Relaxed structures from a DFT study of these cases:
- an O vacancy with added N near the interface of amorphous HfO2 on amorphous In2O3
- an O vacancy near the interface of amorphous HfO2 on amorphous In2O3

They can include metastable forms and reference structures, such as a clean host or a free molecule. Learned potentials proposed many of the starting structures, and made any amorphous part.

A periodic cell (Hf40In52NO157, charge +2, net moment 1 μB), relaxed in r2SCAN:
250
Lattice="11 0 0 0 11 0 0 0 26.2338" pbc="T T T"
O 10.87 9.46 0.017
Hf 7.709 8.113 0.213
Hf 5.552 5.473 0.329
O 9.515 7.151 0.311
O 5.83 9.467 0.258
O 10.956 4.528 0.444
O 1.058 0.777 0.55
In 1.821 5.602 0.511
In 9.784 0.181 0.626
O 3.857 6.427 0.572
O 7.715 0.847 0.726
O 2.691 3.625 0.981
O 2.699 9.562 1.183
In 0.734 2.791 1.266
In 5.738 0.336 1.389
In 4.353 8.29 1.402
O 3.78 1.233 1.587
O 6.449 7.196 1.636
O 8.627 9.349 1.673
O 9.877 1.943 1.866
In 10.647 8.363 1.906
In 7.922 2.891 2.031
O 5.572 4.594 2.106
O 1.468 7.207 2.083
In 2.115 0.152 2.454
O 6.108 2.01 2.631
In 4.183 3.049 2.687
O 1.075 5.072 2.849
O 8.256 4.794 2.914
O 0.188 10.207 3.054
O 1.374 2.042 3.208
O 5.595 10.174 3.233
In 6.505 5.944 3.436
O 4.249 7.543 3.404
In 7.46 9.208 3.355
In 10.119 5.391 3.56
O 10.061 7.505 3.759
In 10.285 1.48 3.895
In 2.445 6.485 3.864
O 8.254 2.091 4.105
O 3.504 4.519 4.153
O 7.19 7.575 4.489
O 2.646 10.61 4.502
In 6.334 0.993 4.574
O 4.342 2.022 4.643
O 10.48 3.506 4.63
In 1.592 3.652 4.626
In 4.218 9.107 4.848
O 7.887 10.498 4.916
In 0.764 9.62 5.033
O 2.228 8.096 5.292
O 6.419 5.025 5.401
In 8.289 3.619 5.554
O 9.243 5.507 5.631
O 1.327 5.607 5.582
O 10.696 0.52 5.672
In 8.967 7.538 5.67
In 4.795 3.738 5.814
In 3.184 0.903 6.143
O 6.677 2.41 6.234
O 5.073 10.717 6.165
O 1.811 2.594 6.411
O 10.348 8.94 6.469
O 4.603 7.944 6.622
In 8.973 10.594 6.654
In 10.784 4.98 6.98
In 2.634 6.779 7.024
In 6.012 6.374 7.125
O 4.179 5.227 7.228
O 7.567 7.918 7.174
O 9.639 3.159 7.391
In 0.323 1.619 7.523
O 4.193 2.366 7.459
O 1.869 10.934 7.618
In 5.987 1.404 7.899
In 5.696 9.377 7.864
O 7.385 10.796 8.065
O 1.558 5.059 8.152
O 10.051 6.476 8.26
O 10.102 0.15 8.384
In 2.946 3.635 8.528
O 7.282 5.183 8.585
O 1.667 7.733 8.581
In 0.379 9.337 8.58
O 4.69 0 9.036
In 8.255 7.206 9.07
O 5.91 7.691 9.087
In 8.692 3.539 9.336
O 1.483 2.197 9.353
In 2.655 0.396 9.633
O 6.627 2.434 9.608
In 0.644 6.107 9.691
O 9.559 8.883 9.671
O 10.417 4.402 10.031
In 8.618 10.847 9.977
O 4.043 4.199 10.162
In 6.036 4.524 10.166
O 1.342 10.023 10.445
O 9.31 1.857 10.623
O 6.677 10.087 10.844
In 5.572 0.89 10.892
In 0.342 2.874 11.095
In 5.66 8.08 11.124
O 7.873 7.353 11.161
O 3.529 7.49 11.211
O 3.597 1.249 11.357
O 7.79 4.325 11.354
O 0.44 7.163 11.448
O 1.631 4.715 11.537
O 5.665 5.969 11.68
In 3.594 5.435 11.848
In 9.659 8.287 11.788
In 1.967 8.651 11.887
O 9.063 10.323 12.019
O 6.722 1.281 12.534
In 8.302 2.647 12.452
O 0.956 1.577 12.765
In 7.542 5.952 12.76
O 10.24 3.67 12.901
In 0.156 5.527 12.907
In 3.039 2.318 13.087
O 5.894 8.738 13.139
O 4.428 3.86 13.207
In 7.238 10.34 13.187
O 0.217 9.017 13.279
O 9.42 6.807 13.386
In 10.464 10.953 13.385
O 3.193 9.243 13.487
N 3.635 6.472 13.904
O 9.27 1.564 14.029
O 1.637 3.886 14.223
O 7.276 3.518 14.265
O 6.388 6.083 14.546
O 3.685 1.075 14.645
Hf 0.14 2.63 14.604
O 8.826 9.399 14.603
Hf 4.63 8.269 14.663
O 0.67 6.356 14.778
In 2.269 10.483 14.833
Hf 5.47 4.2 14.908
Hf 10.434 8.032 15.103
O 6.913 0.346 15.155
O 0.505 0.532 15.166
Hf 2.335 5.439 15.53
Hf 8 2.154 15.661
O 9.726 3.592 15.696
O 1.242 8.805 15.669
O 6.346 8.508 15.783
O 3.617 3.887 15.95
O 3.908 9.748 16.069
Hf 4.967 0.628 16.221
O 9.108 6.473 16.199
O 3.411 7.118 16.189
O 5.943 2.562 16.308
Hf 7.118 6.823 16.496
Hf 8.077 9.998 16.466
O 9.177 0.758 16.605
O 0.955 2.439 16.604
O 5.768 5.269 16.758
O 10.008 9.192 16.859
Hf 9.398 4.724 17.301
Hf 2.306 8.485 17.328
Hf 0.133 0.779 17.41
O 1.735 5.047 17.377
O 8.092 3.186 17.521
O 6.279 10.708 17.501
O 3.678 1.151 17.644
Hf 2.611 3.097 17.678
O 7.801 8.318 17.798
O 1.525 10.368 17.839
Hf 6.309 3.935 18.09
O 0.71 7.461 18.115
O 7.675 5.585 18.3
O 4.439 3.416 18.578
O 10.626 4.447 18.795
Hf 9.954 8.586 18.834
O 8.53 10.319 18.813
O 10.096 1.543 19.04
O 1.516 1.639 18.959
Hf 6.599 9.635 19.131
O 3.187 9.003 19.15
Hf 2.941 0.105 19.374
Hf 1.225 5.814 19.382
O 5.838 7.801 19.376
O 2.149 3.869 19.636
O 3.167 6.245 19.578
O 9.076 7.179 19.924
O 4.969 10.655 19.931
Hf 0.248 2.908 20.135
O 6.151 4.441 20.138
Hf 7.157 6.384 20.247
O 10.54 9.88 20.255
Hf 8.963 0.56 20.421
Hf 4.107 3.63 20.546
Hf 4.035 7.66 20.51
O 7.217 1.765 20.583
O 0.518 7.4 20.643
O 3.69 1.662 20.781
O 7.214 10.202 21.055
O 0.305 4.882 21.194
O 1.962 10.703 21.208
O 9.599 2.451 21.346
O 8.454 5.1 21.304
Hf 5.643 0.734 21.539
O 5.482 6.643 21.53
Hf 0.864 9.067 21.745
Hf 7.47 3.453 21.836
Hf 9.921 6.495 21.85
O 1.111 2.432 21.989
O 3.214 4.689 22
O 7.816 7.55 22.015
O 2.797 8.033 22.059
O 5.39 2.807 22.168
O 9.34 0.082 22.37
O 10.028 8.486 22.654
O 4.27 10.892 22.737
Hf 2.488 1.022 22.817
Hf 8.063 9.521 22.887
Hf 1.337 4.403 23.021
O 6.476 4.75 23.205
O 0.674 6.42 23.213
Hf 10.251 1.737 23.282
Hf 6.488 6.772 23.394
O 6.8 0.285 23.508
O 8.243 2.756 23.522
Hf 4.465 4.351 23.624
O 6.171 8.8 23.65
O 0.828 0.538 23.805
O 3.015 2.775 23.817
O 1.168 8.982 23.846
O 9.239 6.237 23.922
O 10.795 3.596 24.03
O 4.572 6.388 24.009
Hf 2.635 7.269 24.019
O 2.502 5.181 24.53
Hf 5.037 10.27 24.537
Hf 10.477 7.826 24.703
O 8.589 8.977 24.808
O 3.143 0.375 24.885
O 9.374 1.078 25.017
O 3.535 8.866 24.952
Hf 7.443 1.729 25.088
In 9.395 4.668 25.303
O 6.901 6.521 25.433
O 4.978 3.856 25.529
O 5.49 1.103 25.566
O 1.278 7.314 25.633
Hf 1.787 10.036 25.565
In 3.57 2.199 25.865
O 7.835 3.551 26.174

A periodic cell (Hf40In52NO157, charge +3), relaxed in r2SCAN:
250
Lattice="11 0 0 0 11 0 0 0 26.2338" pbc="T T T"
Hf 7.699 8.101 0.228
Hf 5.715 5.389 0.334
O 9.526 7.145 0.278
O 5.775 9.4 0.297
O 10.957 4.567 0.416
In 1.838 5.629 0.509
O 3.977 6.327 0.459
O 1.006 0.841 0.557
In 9.781 0.208 0.683
O 7.678 0.886 0.758
O 2.685 3.648 0.97
O 2.721 9.725 1.073
In 4.1 8.214 1.27
In 5.676 0.298 1.412
In 0.714 2.887 1.387
O 3.748 1.268 1.589
O 6.626 7.003 1.569
O 8.652 9.373 1.621
In 10.793 8.297 1.839
O 9.856 1.988 1.923
O 1.656 7.253 1.974
In 7.87 2.86 2.06
O 5.605 4.535 2.121
In 2.083 0.168 2.447
O 6.073 1.966 2.664
In 4.185 3.047 2.689
O 0.988 4.767 2.875
O 0.203 10.145 3.016
O 8.184 4.686 3.164
O 1.314 1.963 3.285
O 4.332 7.463 3.298
In 7.504 9.274 3.301
O 5.608 10.19 3.277
In 6.312 6.037 3.44
In 10.123 5.352 3.548
In 2.385 6.419 3.719
O 10.095 7.459 3.676
In 10.253 1.495 3.972
O 8.225 2.018 4.112
O 3.504 4.533 4.124
O 7.158 7.641 4.418
O 2.664 10.58 4.496
In 6.319 0.969 4.605
In 1.599 3.605 4.612
O 4.303 2.03 4.651
In 4.249 9.067 4.753
O 10.431 3.483 4.861
O 7.923 10.47 4.924
In 0.782 9.566 4.977
O 2.267 8.046 5.162
In 8.135 3.76 5.301
O 6.32 5.114 5.384
O 1.321 5.603 5.518
In 8.931 7.581 5.543
O 9.205 5.563 5.642
O 10.744 0.48 5.701
In 4.762 3.741 5.809
In 3.199 0.886 6.133
O 5.094 10.731 6.13
O 6.66 2.501 6.201
O 1.847 2.61 6.44
O 10.371 8.879 6.434
O 4.602 7.963 6.577
In 9.019 10.558 6.646
In 10.788 4.853 6.812
In 2.622 6.759 6.89
In 5.979 6.4 7.124
O 7.582 7.952 7.117
O 4.13 5.236 7.208
O 4.214 2.349 7.471
In 0.342 1.634 7.55
O 9.813 3.155 7.639
O 1.907 10.951 7.654
In 5.715 9.441 7.78
In 6.058 1.487 7.914
O 7.428 10.848 8.025
O 1.488 5.04 8.122
O 10.148 0.119 8.397
O 9.817 6.011 8.424
O 1.601 7.727 8.418
In 2.929 3.648 8.462
O 7.209 5.239 8.575
In 0.474 9.428 8.556
In 8.216 7.279 9.015
O 5.931 7.782 9.04
O 4.74 10.998 9.042
O 1.521 2.195 9.383
In 9.006 4.01 9.387
In 0.584 6.236 9.531
In 2.738 0.424 9.642
O 9.674 8.785 9.616
O 6.572 2.394 9.698
In 8.678 10.932 9.935
O 4.067 4.232 10.071
In 6.087 4.438 10.135
O 1.459 9.991 10.445
O 9.407 1.976 10.576
O 10.65 4.619 10.565
O 6.82 10.184 10.821
In 5.599 0.904 10.906
In 0.413 2.732 11.147
O 7.888 7.369 11.136
In 5.749 8.076 11.06
O 7.898 4.385 11.297
O 3.63 7.454 11.268
O 3.628 1.264 11.405
O 0.578 7.112 11.412
In 3.637 5.411 11.733
O 5.716 5.926 11.676
In 9.726 8.241 11.724
In 2.043 8.611 11.882
O 9.223 10.306 11.929
O 1.893 4.283 11.952
In 8.387 2.679 12.382
O 6.765 1.385 12.546
In 0.092 5.409 12.688
O 0.942 1.44 12.816
In 7.544 5.948 12.77
O 10.276 3.547 13.022
O 6.051 8.888 12.998
In 2.983 2.422 13.053
In 7.421 10.48 13.123
O 9.433 6.782 13.332
O 0.319 8.927 13.319
O 4.291 4.095 13.372
In 10.539 10.858 13.398
O 3.245 8.995 13.562
O 9.212 1.464 14.002
O 7.276 3.727 14.257
O 1.613 3.595 14.421
O 6.2 6.318 14.537
O 3.659 1.086 14.597
O 0.741 6.346 14.557
Hf 5.008 8.367 14.551
O 8.957 9.453 14.565
Hf 0.074 2.419 14.685
In 2.386 10.362 14.874
Hf 5.437 4.302 14.968
O 6.928 0.373 15.124
Hf 10.515 8.009 15.073
O 0.556 0.336 15.223
N 3.645 6.737 15.151
Hf 2.109 5.163 15.485
Hf 7.966 2.208 15.593
O 9.719 3.545 15.695
O 6.613 8.601 15.741
O 1.393 8.655 15.835
O 4.206 9.749 15.881
O 3.621 3.924 16.093
O 9.143 6.461 16.144
Hf 4.971 0.665 16.17
O 5.932 2.616 16.243
O 3.218 7.002 16.308
Hf 8.113 10.053 16.45
Hf 7.218 6.858 16.547
O 9.178 0.84 16.574
O 0.886 2.282 16.685
O 5.772 5.357 16.788
O 10.052 9.283 16.854
Hf 9.431 4.686 17.29
O 1.404 4.898 17.281
Hf 0.051 0.653 17.479
O 8.057 3.202 17.489
O 6.295 10.757 17.469
O 3.575 1.069 17.577
Hf 2.566 3.018 17.71
Hf 2.071 8.359 17.699
O 7.856 8.339 17.826
Hf 6.292 3.947 18.085
O 0.407 7.337 18.105
O 1.366 10.198 18.111
O 7.713 5.598 18.28
O 4.449 3.289 18.596
O 8.494 10.381 18.793
O 10.503 4.381 18.885
Hf 9.83 8.62 18.854
O 1.524 1.624 19.029
O 10.088 1.508 19.08
O 2.876 6.618 19.108
O 3.34 9.118 19.143
Hf 6.554 9.704 19.125
O 5.824 7.842 19.322
Hf 2.96 0.144 19.446
Hf 1.058 5.752 19.4
O 2.164 3.938 19.586
O 5.015 10.801 19.921
O 9.033 7.195 19.956
O 6.129 4.448 20.101
Hf 0.226 2.865 20.179
Hf 7.138 6.395 20.246
O 10.43 9.872 20.311
Hf 3.976 7.621 20.414
Hf 8.934 0.563 20.475
O 7.212 1.789 20.623
Hf 4.133 3.565 20.568
O 0.488 7.387 20.628
O 3.625 1.654 20.864
O 7.214 10.212 21.056
O 0.281 4.857 21.198
O 1.917 10.694 21.219
O 8.434 5.1 21.283
O 9.585 2.438 21.384
O 5.416 6.642 21.423
Hf 5.671 0.74 21.616
Hf 0.814 9.062 21.736
Hf 7.463 3.472 21.87
O 3.212 4.73 21.902
Hf 9.886 6.489 21.877
O 1.097 2.428 21.998
O 7.76 7.543 22.015
O 2.774 8.034 21.954
O 5.384 2.809 22.173
O 9.313 0.094 22.428
O 9.987 8.474 22.646
O 4.251 10.873 22.738
Hf 2.481 1.027 22.824
Hf 8.049 9.518 22.909
Hf 1.33 4.394 23.019
O 6.421 4.803 23.145
O 0.694 6.436 23.151
Hf 10.223 1.746 23.342
Hf 6.388 6.823 23.363
O 6.78 0.328 23.519
O 8.213 2.811 23.574
Hf 4.419 4.396 23.615
O 6.136 8.85 23.62
O 0.81 0.564 23.85
O 2.981 2.818 23.77
O 1.146 9.013 23.8
O 9.279 6.228 23.909
O 4.487 6.449 23.869
O 10.779 3.622 24.017
Hf 2.581 7.294 23.965
O 2.503 5.197 24.491
Hf 4.997 10.269 24.565
Hf 10.458 7.843 24.701
O 3.133 0.439 24.849
O 8.57 8.978 24.798
O 3.482 8.89 24.931
O 9.332 1.125 25.069
Hf 7.395 1.764 25.133
In 9.387 4.695 25.323
O 6.886 6.554 25.335
O 5.007 3.83 25.465
Hf 1.724 10.137 25.519
O 5.466 1.078 25.598
O 1.258 7.305 25.581
In 3.545 2.236 25.868
O 7.751 3.656 26.225
O 10.859 9.483 26.217

A periodic cell (Hf40In52NO157, charge +4, net moment 1 μB), relaxed in r2SCAN:
250
Lattice="11 0 0 0 11 0 0 0 26.2338" pbc="T T T"
O 10.874 9.487 0.002
Hf 7.725 8.118 0.227
Hf 5.633 5.434 0.32
O 9.531 7.167 0.299
O 5.809 9.45 0.292
O 10.946 4.557 0.416
In 1.807 5.642 0.506
O 3.914 6.371 0.505
O 1.03 0.83 0.575
In 9.804 0.216 0.662
O 7.697 0.883 0.761
O 2.682 3.648 0.992
O 2.739 9.669 1.121
In 4.232 8.247 1.305
In 5.689 0.324 1.401
In 0.715 2.882 1.396
O 3.75 1.255 1.595
O 6.517 7.128 1.599
O 8.647 9.365 1.667
O 9.869 1.975 1.932
In 10.742 8.311 1.861
In 7.882 2.838 2.025
O 1.532 7.207 2.017
O 5.583 4.571 2.106
In 2.085 0.145 2.452
O 6.06 1.993 2.669
In 4.169 3.061 2.666
O 0.949 4.726 2.897
O 0.167 10.176 3.065
O 8.162 4.666 3.151
O 1.311 1.925 3.314
O 4.289 7.458 3.343
In 7.471 9.243 3.328
O 5.576 10.188 3.299
In 6.302 6.035 3.433
In 10.098 5.358 3.533
In 2.357 6.408 3.719
O 10.071 7.478 3.737
In 10.248 1.433 3.972
O 8.213 1.962 4.099
O 3.481 4.52 4.122
O 7.132 7.614 4.462
O 2.626 10.556 4.539
In 6.292 0.963 4.59
In 1.577 3.579 4.603
O 4.26 2.019 4.663
In 4.198 9.058 4.767
O 10.41 3.424 4.878
In 0.719 9.52 4.996
O 7.834 10.426 4.992
O 2.217 8.025 5.19
In 8.116 3.714 5.262
O 6.302 5.101 5.401
O 1.308 5.564 5.548
O 9.196 5.511 5.6
In 8.909 7.527 5.591
O 10.659 0.439 5.761
In 4.735 3.737 5.798
In 3.127 0.902 6.126
O 6.615 2.487 6.203
O 5.056 10.793 6.238
O 1.774 2.637 6.487
O 10.333 8.853 6.514
O 4.568 7.979 6.606
In 8.941 10.5 6.701
In 10.769 4.765 6.781
In 2.537 6.758 6.915
In 5.928 6.388 7.105
O 4.061 5.243 7.174
O 7.565 7.896 7.167
O 4.143 2.37 7.522
In 0.249 1.576 7.558
O 9.755 3.084 7.636
O 1.825 10.983 7.665
In 5.93 1.377 7.836
In 5.637 9.399 7.825
O 7.361 10.816 8.099
O 1.362 5.104 8.234
O 9.646 5.902 8.297
In 2.788 3.673 8.384
O 1.57 7.749 8.45
O 10.023 0.037 8.54
In 0.443 9.441 8.585
O 7.116 5.154 8.686
In 8.111 7.186 9.085
O 5.959 7.747 9.092
O 4.644 10.946 9.113
In 8.951 4.052 9.311
O 1.392 2.245 9.373
In 0.293 6.408 9.516
In 2.649 0.501 9.633
O 6.537 2.233 9.664
O 9.953 8.21 9.763
In 8.46 0.32 9.986
O 4.005 4.485 9.953
In 5.966 4.195 10.112
O 1.371 10.084 10.44
O 9.242 2.233 10.602
O 10.426 4.803 10.646
O 3.732 7.794 10.906
O 6.741 10.229 10.861
In 5.466 0.887 10.968
In 0.31 2.876 11.131
In 5.718 8.388 11.07
In 3.064 5.835 11.154
O 3.549 1.439 11.349
O 7.676 7.377 11.263
O 1.171 6.843 11.468
O 7.382 4.491 11.593
O 1.922 4.179 11.845
In 9.58 8.362 11.802
In 2.072 8.754 11.848
O 9.123 10.432 11.847
O 6.743 1.37 12.513
In 8.271 2.8 12.54
O 0.87 1.541 12.771
In 0.219 5.436 12.824
In 2.878 2.524 13.031
O 10.204 3.66 13.037
In 7.609 6.067 12.961
O 4.066 6.405 13.134
O 5.98 8.802 13.125
O 0.223 8.966 13.116
O 4.462 4.212 13.216
In 7.313 10.458 13.204
O 9.539 6.823 13.27
In 10.469 10.928 13.378
O 3.278 9.232 13.453
N 3.909 5.313 13.835
O 9.217 1.526 14.03
O 7.271 3.56 14.375
O 1.623 3.794 14.377
O 8.913 9.442 14.506
O 3.732 1.191 14.55
O 6.345 6.157 14.594
Hf 0.105 2.556 14.673
O 0.737 6.326 14.715
Hf 4.713 8.243 14.651
In 2.357 10.557 14.756
Hf 10.524 8.018 15.067
O 6.935 0.347 15.153
O 0.531 0.483 15.158
Hf 5.506 4.189 15.151
Hf 2.345 5.377 15.573
O 1.297 8.839 15.558
Hf 8.029 2.134 15.727
O 9.712 3.539 15.749
O 6.405 8.527 15.752
O 3.442 7.102 15.948
O 3.653 3.79 16.001
O 3.987 9.754 15.966
O 9.088 6.437 16.138
Hf 4.991 0.63 16.199
O 5.992 2.533 16.397
Hf 8.118 9.976 16.457
O 9.217 0.728 16.605
Hf 7.156 6.842 16.579
O 0.953 2.386 16.651
O 5.819 5.245 16.845
O 10.027 9.114 16.812
Hf 9.405 4.712 17.331
Hf 2.332 8.478 17.254
O 1.789 4.995 17.391
Hf 0.152 0.742 17.462
O 6.311 10.71 17.483
O 3.687 1.102 17.62
O 8.131 3.152 17.602
Hf 2.635 3.021 17.726
O 7.832 8.325 17.779
O 1.538 10.309 17.816
O 0.779 7.425 18.019
Hf 6.376 3.895 18.223
O 7.722 5.579 18.334
O 4.481 3.377 18.599
O 10.664 4.453 18.779
O 8.578 10.306 18.79
Hf 10.034 8.575 18.857
O 1.541 1.586 18.986
O 10.112 1.554 19.047
O 3.249 8.981 19.041
Hf 6.632 9.638 19.128
O 5.876 7.792 19.317
Hf 2.973 0.062 19.391
Hf 1.27 5.799 19.374
O 3.202 6.238 19.548
O 2.172 3.837 19.641
O 9.056 7.242 19.928
O 4.988 10.607 19.952
Hf 0.261 2.904 20.155
O 6.158 4.458 20.19
O 10.584 9.914 20.234
Hf 7.168 6.413 20.297
Hf 8.971 0.569 20.425
O 0.496 7.431 20.532
Hf 4.055 7.676 20.468
O 7.219 1.789 20.559
Hf 4.122 3.602 20.57
O 3.718 1.633 20.774
O 7.252 10.216 21.038
O 0.333 4.886 21.166
O 1.994 10.681 21.199
O 8.488 5.098 21.283
O 9.601 2.455 21.358
O 5.485 6.705 21.507
Hf 5.666 0.729 21.56
Hf 0.884 9.058 21.731
Hf 9.94 6.496 21.844
Hf 7.488 3.465 21.856
O 1.125 2.424 21.977
O 3.23 4.693 21.981
O 7.822 7.541 22.033
O 2.796 8.042 21.999
O 5.402 2.798 22.182
O 9.353 0.09 22.369
O 10.036 8.492 22.622
O 4.278 10.896 22.74
Hf 2.499 1.027 22.821
Hf 8.079 9.532 22.893
Hf 1.355 4.406 23.011
O 0.725 6.454 23.125
O 6.469 4.789 23.164
Hf 10.249 1.742 23.309
Hf 6.455 6.812 23.404
O 6.808 0.319 23.496
O 8.245 2.797 23.559
Hf 4.463 4.367 23.626
O 6.174 8.839 23.637
O 0.833 0.557 23.823
O 3.005 2.794 23.8
O 1.178 9.014 23.813
O 9.309 6.237 23.905
O 10.803 3.61 24.001
O 4.553 6.412 23.96
Hf 2.625 7.285 23.986
O 2.503 5.196 24.511
Hf 5.027 10.28 24.549
Hf 10.48 7.851 24.688
O 8.593 8.979 24.795
O 3.144 0.409 24.865
O 3.527 8.879 24.946
O 9.353 1.086 25.035
Hf 7.425 1.743 25.105
In 9.396 4.665 25.285
O 6.927 6.532 25.397
O 4.992 3.838 25.509
Hf 1.765 10.09 25.543
O 5.483 1.094 25.583
O 1.272 7.325 25.58
In 3.533 2.223 25.87
O 7.798 3.602 26.2

A periodic cell (Hf40In52NO157, charge +4, net moment 1 μB), relaxed in r2SCAN:
250
Lattice="11 0 0 0 11 0 0 0 26.2338" pbc="T T T"
O 10.878 9.49 0.002
Hf 7.724 8.141 0.222
Hf 5.609 5.457 0.321
O 9.528 7.176 0.293
O 5.825 9.468 0.269
O 10.966 4.556 0.382
In 1.804 5.657 0.497
O 3.902 6.407 0.512
In 9.815 0.225 0.649
O 1.038 0.819 0.577
O 7.702 0.886 0.747
O 2.681 3.656 0.986
O 2.757 9.643 1.135
In 5.694 0.331 1.392
In 0.715 2.89 1.405
In 4.294 8.263 1.357
O 3.743 1.247 1.58
O 6.493 7.173 1.62
O 8.643 9.368 1.669
O 9.871 1.974 1.924
In 10.714 8.309 1.873
In 7.884 2.828 2.018
O 1.475 7.173 2.038
O 5.562 4.585 2.099
In 2.086 0.129 2.458
O 6.052 1.999 2.66
In 4.157 3.05 2.654
O 0.9 4.682 2.894
O 8.148 4.651 3.148
O 0.152 10.167 3.068
O 1.299 1.9 3.317
In 7.464 9.2 3.328
O 5.57 10.155 3.258
In 6.29 6.015 3.447
O 4.269 7.432 3.372
In 10.079 5.365 3.556
In 2.337 6.38 3.723
O 10.011 7.486 3.751
In 10.236 1.396 3.962
O 8.198 1.917 4.077
O 3.444 4.483 4.105
O 7.089 7.596 4.487
O 2.604 10.512 4.53
In 6.272 0.919 4.577
O 4.244 1.969 4.639
In 1.541 3.554 4.607
In 4.182 9.02 4.805
O 10.372 3.381 4.898
In 0.689 9.482 5
O 7.81 10.386 4.998
In 8.09 3.669 5.245
O 2.187 7.992 5.202
O 6.285 5.055 5.405
O 1.238 5.537 5.522
O 9.155 5.483 5.593
In 8.855 7.497 5.632
O 10.633 0.4 5.759
In 4.716 3.683 5.769
In 3.109 0.853 6.113
O 6.597 2.432 6.193
O 5.03 10.715 6.203
O 1.741 2.579 6.472
O 10.3 8.814 6.527
O 4.53 7.925 6.645
In 8.922 10.475 6.703
In 10.701 4.71 6.783
In 2.481 6.703 6.909
O 3.99 5.189 7.083
In 5.862 6.317 7.14
O 7.498 7.853 7.201
O 4.112 2.31 7.489
In 0.218 1.525 7.555
O 1.799 10.908 7.647
O 9.697 3.025 7.657
In 5.637 9.355 7.824
In 5.912 1.364 7.856
O 7.349 10.805 8.103
O 1.277 5.03 8.2
In 2.732 3.617 8.328
O 9.569 5.86 8.297
O 1.542 7.669 8.472
In 0.424 9.366 8.597
O 10.02 10.971 8.554
O 7.011 5.132 8.735
In 8.051 7.137 9.125
O 4.651 10.908 9.094
O 5.916 7.751 9.155
O 1.362 2.159 9.348
In 8.842 4.013 9.308
In 0.246 6.329 9.517
In 2.636 0.413 9.602
O 6.456 2.254 9.685
O 3.932 4.582 9.757
O 9.915 8.153 9.784
In 8.459 0.235 9.99
In 5.845 4.188 10.205
O 1.43 9.945 10.441
O 9.18 2.168 10.593
O 10.338 4.748 10.635
O 6.738 10.204 10.887
In 5.456 0.856 10.975
In 0.226 2.797 11.074
In 5.731 8.346 11.141
O 3.823 7.547 11.245
O 3.511 1.297 11.332
In 3.021 5.635 11.26
O 7.653 7.327 11.327
O 1.152 6.754 11.466
O 7.382 4.474 11.582
O 1.794 4.025 11.774
In 9.562 8.312 11.824
In 2.094 8.635 11.894
O 9.125 10.389 11.866
O 4.454 4.008 12.351
O 6.709 1.362 12.543
In 8.245 2.774 12.524
O 0.827 1.489 12.752
In 0.17 5.388 12.807
In 2.831 2.439 12.952
O 10.174 3.621 13.034
In 7.61 5.981 13.032
O 0.219 8.919 13.134
O 5.981 8.844 13.188
In 7.329 10.469 13.226
O 9.518 6.789 13.307
N 4.59 4.773 13.416
In 10.47 10.893 13.398
O 3.672 5.761 13.496
O 3.275 9.14 13.519
O 9.212 1.515 14.028
O 1.657 3.79 14.33
O 7.33 3.681 14.372
O 3.725 1.191 14.534
O 8.931 9.457 14.534
Hf 0.132 2.552 14.644
O 0.724 6.328 14.687
O 6.32 6.291 14.672
Hf 4.779 8.263 14.739
In 2.378 10.536 14.762
Hf 10.531 8.024 15.08
O 6.963 0.382 15.172
O 0.551 0.481 15.162
Hf 5.59 4.28 15.255
Hf 2.362 5.434 15.487
O 1.312 8.829 15.581
Hf 8.067 2.168 15.711
O 9.759 3.558 15.733
O 6.452 8.599 15.844
O 3.709 3.896 15.91
O 3.475 7.124 15.985
O 4.027 9.784 15.992
Hf 5.018 0.668 16.19
O 9.109 6.477 16.157
O 6.039 2.569 16.398
Hf 8.151 10.028 16.487
O 9.248 0.782 16.606
O 1.001 2.408 16.619
Hf 7.197 6.899 16.657
O 10.06 9.172 16.826
O 5.87 5.3 16.942
Hf 9.453 4.734 17.314
O 1.817 5.043 17.32
Hf 2.346 8.484 17.277
Hf 0.194 0.772 17.449
O 6.325 10.761 17.503
O 3.718 1.164 17.602
O 8.18 3.182 17.59
Hf 2.658 3.082 17.696
O 7.909 8.365 17.836
O 1.577 10.342 17.81
O 0.774 7.453 18.029
Hf 6.443 3.905 18.28
O 7.793 5.593 18.374
O 4.513 3.438 18.573
O 10.708 4.476 18.759
O 8.586 10.372 18.785
Hf 10.04 8.614 18.862
O 1.579 1.639 18.958
O 10.153 1.579 19.043
O 3.273 9.02 19.043
Hf 6.646 9.681 19.137
O 5.904 7.817 19.297
Hf 3 0.104 19.378
Hf 1.284 5.84 19.366
O 3.211 6.294 19.523
O 2.201 3.885 19.606
O 9.086 7.277 19.956
O 5.002 10.633 19.962
Hf 0.291 2.935 20.145
O 6.175 4.495 20.213
O 10.591 9.95 20.239
Hf 7.196 6.454 20.314
Hf 8.991 0.612 20.42
O 7.228 1.838 20.534
O 0.526 7.465 20.542
Hf 4.074 7.715 20.466
Hf 4.138 3.634 20.554
O 3.744 1.67 20.752
O 7.269 10.255 21.038
O 0.358 4.919 21.15
O 2.013 10.716 21.179
O 9.622 2.489 21.348
O 8.509 5.128 21.292
O 5.503 6.75 21.507
Hf 5.685 0.765 21.565
Hf 0.901 9.096 21.733
Hf 9.963 6.525 21.849
Hf 7.505 3.499 21.861
O 1.157 2.46 21.957
O 3.249 4.72 21.968
O 7.836 7.573 22.041
O 2.814 8.073 21.996
O 5.417 2.826 22.182
O 9.359 0.124 22.363
O 10.052 8.523 22.627
O 4.289 10.933 22.734
Hf 2.505 1.051 22.818
Hf 8.093 9.562 22.893
Hf 1.37 4.431 23.003
O 0.735 6.474 23.128
O 6.484 4.819 23.162
Hf 10.257 1.768 23.304
Hf 6.469 6.839 23.414
O 6.818 0.348 23.486
O 8.255 2.82 23.557
Hf 4.477 4.386 23.619
O 6.185 8.867 23.628
O 0.835 0.582 23.794
O 3.017 2.814 23.794
O 1.194 9.036 23.813
O 9.312 6.265 23.906
O 10.809 3.64 23.976
O 4.567 6.431 23.961
Hf 2.639 7.308 23.982
O 2.518 5.218 24.502
Hf 5.03 10.299 24.543
Hf 10.49 7.875 24.691
O 8.597 9.003 24.796
O 3.138 0.419 24.864
O 3.544 8.899 24.93
O 9.363 1.105 25.027
Hf 7.432 1.762 25.103
In 9.401 4.685 25.279
O 6.922 6.549 25.411
O 4.994 3.86 25.504
O 5.485 1.116 25.574
O 1.289 7.355 25.58
Hf 1.787 10.079 25.566
In 3.533 2.234 25.864
O 7.812 3.606 26.194
